Relaxed surfaces of Pt2BP7F24 (R3m)

Miller indices refer to the conventional cell with roughly a = 11.8 Å, c = 14.0 Å. A slab's termination, or an adsorbate's site, needn't be the most stable one. Unless it was free, the lattice is the bulk crystal's, which may come from another functional.

A (12-32) slab (4 B, 96 F, 28 P and 8 Pt atoms), relaxed in r2SCAN+rVV10 with the first 75 atoms held:
136
Lattice="11.1711 0 0 -0.3822 14.0612 0 0 0 29.8522" pbc="T T F"
F 0.62 1.398 11.42
P 2.803 12.171 11.532
P 2.986 5.198 11.616
P 6.412 12.204 11.579
P 10.536 0.511 11.658
P 10.276 7.481 11.702
B 7.006 5.344 11.825
F 7.415 4.115 12.052
F 1.792 11.128 12.093
F 7.434 11.187 12.18
F 1.947 4.245 12.282
F 10.316 3.73 12.422
F 10.273 10.598 12.525
F 6.238 5.953 12.702
F 2.939 13.055 12.804
F 3.348 6.062 12.858
F 6.217 13.088 12.851
Pt 9.706 13.601 13.591
F 4.687 8.909 13.699
F 4.73 1.725 13.816
P 10.276 4.483 13.785
Pt 10.22 6.708 13.788
P 10.154 11.451 13.826
F 1.83 1.244 14.047
F 7.377 8.319 14.045
F 1.848 8.38 14.131
F 7.532 1.414 14.249
F 9.099 3.697 14.437
F 3.485 10.786 14.363
F 3.514 3.625 14.487
F 0.28 3.743 14.483
F 5.866 3.652 14.546
F 9.071 10.566 14.516
F 0.238 10.919 14.575
F 5.823 10.718 14.714
P 8.389 7.43 14.827
P 8.572 0.457 14.911
P 0.827 7.463 14.874
P 4.69 2.74 14.997
P 4.568 9.831 14.952
B 1.42 0.603 15.12
F 1.448 13.435 15.347
F 7.377 6.387 15.388
F 1.848 6.446 15.474
F 7.15 13.565 15.577
F 4.348 13.05 15.717
F 4.687 5.857 15.82
F 0.652 1.212 15.997
F 0.632 8.346 16.146
F 8.525 8.314 16.099
F 8.933 1.321 16.153
Pt 4.12 8.86 16.885
F 10.273 4.168 16.994
Pt 4.634 1.967 17.083
P 4.568 6.71 17.121
F 9.933 11.045 17.11
P 4.308 13.803 17.08
F 1.792 3.578 17.339
F 7.033 10.564 17.342
F 7.434 3.638 17.425
F 1.564 10.734 17.544
F 9.071 6.045 17.658
F 3.132 13.017 17.732
F 3.485 5.824 17.811
F 8.717 12.945 17.782
F -0.102 12.972 17.841
F 5.483 13.063 17.778
F 5.823 6.177 17.87
F 0.238 5.977 18.009
P 2.803 2.689 18.122
P 6.412 2.721 18.169
P 10.154 5.09 18.247
P 2.604 9.777 18.205
P 9.893 12.06 18.291
B 6.623 9.923 18.414
F 5.247 4.271 7.151
F 4.393 11.107 7.259
F 3.916 6.111 7.679
F 5.781 12.929 7.795
F 3.439 13.138 7.965
F 6.233 6.152 8.179
P 5.001 5.227 8.357
P 4.57 12.158 8.396
F 10.802 8.901 8.542
F 1.889 8.859 8.823
B 0.737 9.481 8.943
F 4.783 8.48 9.117
F 5.379 1.341 9.241
F 0.706 10.706 9.417
Pt 4.514 4.286 10.305
F 10.272 13.649 10.409
P 5.056 2.156 10.536
F 10.334 6.483 10.513
P 4.733 9.226 10.485
Pt 4.637 11.446 10.503
F 7.428 5.986 10.758
F 1.792 13.06 10.753
F 7.442 13.12 10.844
F 1.94 6.151 10.956
F 3.942 1.203 11.071
F 9.451 1.466 11.075
F 3.598 8.387 11.147
F 9.119 8.382 11.186
F 5.95 8.52 11.153
F 0.302 8.401 11.271
F 6.247 1.661 11.403
F 7.033 8.694 18.646
F 1.799 1.633 18.671
F 7.429 1.706 18.778
F 1.576 8.832 18.902
F 9.944 8.281 19.113
F 10.296 1.058 19.324
F 5.853 10.531 19.289
F 2.924 3.555 19.409
F 6.209 3.605 19.439
F 2.981 10.646 19.438
Pt 9.698 4.138 20.179
P 9.885 9.091 20.443
Pt 9.839 11.309 20.381
P 10.243 2.04 20.537
F 1.442 13.035 20.598
F 7.027 12.984 20.713
F 7.113 5.996 20.944
F 8.689 8.341 21.103
F 0.432 1.678 21.207
F -0.138 8.356 21.197
F 9.319 1.149 21.432
P 8.013 12.023 21.439
P 0.463 12.134 21.408
P 8.208 5.056 21.527
F 6.981 10.973 21.944
F 1.509 11.16 22.025
F 7.245 4.115 22.312
F 0.272 13.063 22.642
F 8.692 5.937 22.715
F 8.174 12.818 22.766

A (01-11) slab (4 B, 96 F, 28 P and 8 Pt atoms), relaxed in r2SCAN+rVV10 with the first 67 atoms held:
136
Lattice="11.547 0 0 -5.7735 16.7566 0 0 0 28.2276" pbc="T T F"
F -2.831 15.468 11.659
F 2.831 15.468 11.659
F 5.773 7.158 11.926
P 5.773 5.605 12.015
P 3.873 11.216 11.981
P 7.674 11.216 11.981
F 2.843 7.155 12.1
F 8.704 7.155 12.1
F 5.773 15.383 12.074
F 1.177 1.302 12.459
F 10.37 1.302 12.459
F 4.596 1.419 12.483
F 6.951 1.419 12.483
F 3.915 9.761 12.542
F 7.632 9.761 12.542
Pt 0 8.613 12.832
F 0 3.245 13.074
F -3.009 11.875 13.094
F 3.009 11.875 13.094
B 5.773 14.58 13.116
P -1.825 7.411 13.252
P 1.825 7.411 13.252
P 0 1.723 13.389
F 0 11.818 13.522
F 2.752 3.388 13.601
F 8.795 3.388 13.601
F -1.666 5.939 13.736
F 1.666 5.939 13.736
F -4.634 14.205 13.657
F 4.634 14.205 13.657
F -1.163 14.491 13.693
F 1.163 14.491 13.693
Pt 5.773 4.502 13.929
P 0 10.391 14.154
F 2.831 7.893 14.334
F 8.716 7.893 14.334
F 0 16.34 14.6
P 3.873 3.641 14.656
P 7.674 3.641 14.656
F 5.773 7.808 14.749
P 0 14.787 14.69
F -2.931 16.337 14.775
F 2.931 16.337 14.775
F 4.597 10.484 15.134
F 6.95 10.484 15.134
F 3.915 2.186 15.217
F 7.632 2.186 15.217
F -1.177 10.601 15.158
F 1.177 10.601 15.158
Pt 0 1.038 15.507
F 5.773 12.427 15.749
F 3.009 4.3 15.768
F 8.538 4.3 15.768
B 5.773 7.006 15.791
P -3.948 16.592 15.926
P 3.948 16.592 15.926
P 5.773 10.905 16.064
F 0 4.243 16.197
F 4.634 6.63 16.332
F 6.913 6.63 16.332
F -3.021 12.57 16.276
F 3.021 12.57 16.276
F -1.163 6.916 16.368
F 1.163 6.916 16.368
F -4.107 15.121 16.41
F 4.107 15.121 16.41
Pt 0 13.684 16.604
F -1.177 16.388 7.112
F 1.177 16.388 7.112
F 5.773 1.584 7.696
P 5.773 0.065 8.034
F 4.611 12.814 8.31
F 6.936 12.814 8.31
F 5.773 14.675 9.204
P 5.773 13.126 9.298
F -2.844 14.755 9.421
F 2.844 14.755 9.421
F -1.175 8.667 9.781
F 1.175 8.667 9.781
F 0 10.655 10.239
Pt 0 16.19 10.167
F -1.138 3.627 10.434
F 1.138 3.627 10.434
P -1.823 14.99 10.576
P 1.823 14.99 10.576
B 0 4.237 10.662
P 0 9.161 10.677
F 5.773 2.64 10.855
F -2.753 10.952 10.926
F 2.753 10.952 10.926
F 4.61 5.306 11.024
F 6.937 5.306 11.024
F -1.679 13.509 11.037
F 1.679 13.509 11.037
F 0 5.486 11.081
Pt 5.773 12.064 11.241
P 5.773 1.211 11.481
P 0 2.819 16.831
F 2.821 0.312 17.02
F 8.726 0.312 17.02
P -1.907 12.847 17.332
P 1.907 12.847 17.332
F 5.773 0.298 17.398
P 0 7.145 17.386
F 0 8.704 17.391
F -2.917 8.765 17.531
F 2.917 8.765 17.531
F 1.177 3.02 17.835
F 10.37 3.02 17.835
F -1.889 11.417 17.961
F 1.889 11.417 17.961
Pt 5.773 10.245 18.186
F -2.769 13.555 18.415
F 2.769 13.555 18.415
B 0 16.247 18.434
P 3.971 9.029 18.646
P 7.575 9.029 18.646
F 5.773 13.474 18.756
F -1.137 15.866 18.973
F 1.137 15.866 18.973
F 3.083 4.917 19.112
F 8.464 4.917 19.112
F 4.17 7.557 19.117
F 7.377 7.557 19.117
Pt 0 5.995 19.259
P 5.773 12.08 19.449
F -2.997 9.48 19.773
F 2.997 9.48 19.773
P 1.899 5.226 20.077
P 9.648 5.226 20.077
F 4.598 12.318 20.44
F 6.949 12.318 20.44
F 1.908 3.851 20.817
F 9.639 3.851 20.817
F 2.659 6.066 21.145
F 8.888 6.066 21.145

A (10-14) slab (4 B, 96 F, 28 P and 8 Pt atoms), relaxed in r2SCAN+rVV10 with the first 71 atoms held:
136
Lattice="11.547 0 0 0 14.0664 0 0 0 29.302" pbc="T T F"
P 1.825 6.867 11.546
P 9.722 6.867 11.546
P 5.773 11.52 11.472
P 1.9 13.842 11.583
P 9.647 13.842 11.583
F 4.634 3.697 11.759
F 6.913 3.697 11.759
B 5.773 4.327 11.948
F 1.177 10.618 11.865
F 10.37 10.618 11.865
F 1.163 3.751 12.041
F 10.384 3.751 12.041
F 4.596 10.631 11.984
F 6.951 10.631 11.984
Pt 0 0.734 12.177
F 2.831 5.988 12.34
F 8.716 5.988 12.34
F 5.773 5.567 12.387
P 0 2.895 12.632
Pt 0 7.639 12.558
P 0 9.864 12.553
F 5.773 12.564 12.633
F 2.765 12.989 12.555
F 8.782 12.989 12.555
F 4.107 1.363 13.482
F 7.439 1.363 13.482
F 3.915 8.27 13.56
F 7.632 8.27 13.56
F 0 10.636 13.902
F 2.931 3.295 14.132
F 8.616 3.295 14.132
F 0 3.462 14.08
F 2.752 10.179 14.202
F 8.795 10.179 14.202
P 3.948 2.28 14.732
P 7.599 2.28 14.732
P 0 6.933 14.659
P 3.873 9.255 14.77
P 7.674 9.255 14.77
F 1.139 13.176 14.945
F 10.408 13.176 14.945
F 4.597 6.03 15.051
F 6.95 6.03 15.051
B 0 13.806 15.134
F 1.177 6.044 15.17
F 10.37 6.044 15.17
F 4.611 13.23 15.227
F 6.936 13.23 15.227
Pt 5.773 10.213 15.363
F 2.942 1.4 15.526
F 8.605 1.4 15.526
F 0 0.98 15.574
Pt 5.773 3.051 15.745
P 5.773 5.277 15.739
F 3.009 8.401 15.741
F 8.538 8.401 15.741
F 0 7.976 15.82
P 5.773 12.374 15.818
F 1.858 3.682 16.746
F 9.689 3.682 16.746
F 1.666 10.842 16.669
F 9.881 10.842 16.669
F 5.773 6.048 17.089
F 2.843 12.774 17.318
F 8.704 12.774 17.318
F 5.773 12.941 17.267
F 3.021 5.592 17.388
F 8.526 5.592 17.388
P 5.773 2.345 17.845
P 1.9 4.667 17.956
P 9.647 4.667 17.956
F 3.865 3.377 7.115
F 7.682 3.377 7.115
F 4.142 10.577 7.053
F 7.405 10.577 7.053
F 2.962 12.497 7.712
F 8.585 12.497 7.712
F 2.741 5.297 7.789
F 8.806 5.297 7.789
P 3.855 4.352 8.331
P 7.692 4.352 8.331
P 3.962 11.467 8.318
P 7.585 11.467 8.318
F 4.6 1.114 8.616
F 6.947 1.114 8.616
F 1.136 8.256 8.568
F 10.411 8.256 8.568
F 4.612 8.297 8.796
F 6.935 8.297 8.796
B 0 8.877 8.784
Pt 5.773 5.287 8.924
F 2.939 10.579 9.08
F 8.608 10.579 9.08
F 0 10.121 9.204
P 5.773 0.374 9.329
F 3.006 3.507 9.32
F 8.541 3.507 9.32
P 5.773 7.442 9.395
Pt 5.773 12.219 9.376
F 1.667 5.95 10.298
F 9.88 5.95 10.298
F 1.855 12.863 10.37
F 9.692 12.863 10.37
F 5.773 1.187 10.655
F 5.773 8.022 10.839
F 2.842 7.883 10.946
F 8.705 7.883 10.946
F 3.015 0.704 11.01
F 8.532 0.704 11.01
P 1.824 11.76 17.915
P 9.723 11.76 17.915
F 4.634 8.551 18.132
F 6.913 8.551 18.132
F 1.179 1.445 18.313
F 10.368 1.445 18.313
F 4.596 1.458 18.35
F 6.951 1.458 18.35
B 5.773 9.184 18.307
Pt 0 5.606 18.56
F 1.165 8.645 18.631
F 10.382 8.645 18.631
F 5.773 10.429 18.732
F 2.839 10.894 18.715
F 8.708 10.894 18.715
F 2.769 3.823 18.934
F 8.778 3.823 18.934
Pt 0 12.519 18.934
P 0 0.67 18.973
F 5.773 3.389 19.001
P 0 7.729 19.126
F 0 1.413 20.344
F 0 8.151 20.627
P 0 11.749 21.021
F 1.178 10.849 21.497
F 10.369 10.849 21.497
F 0 12.758 22.207
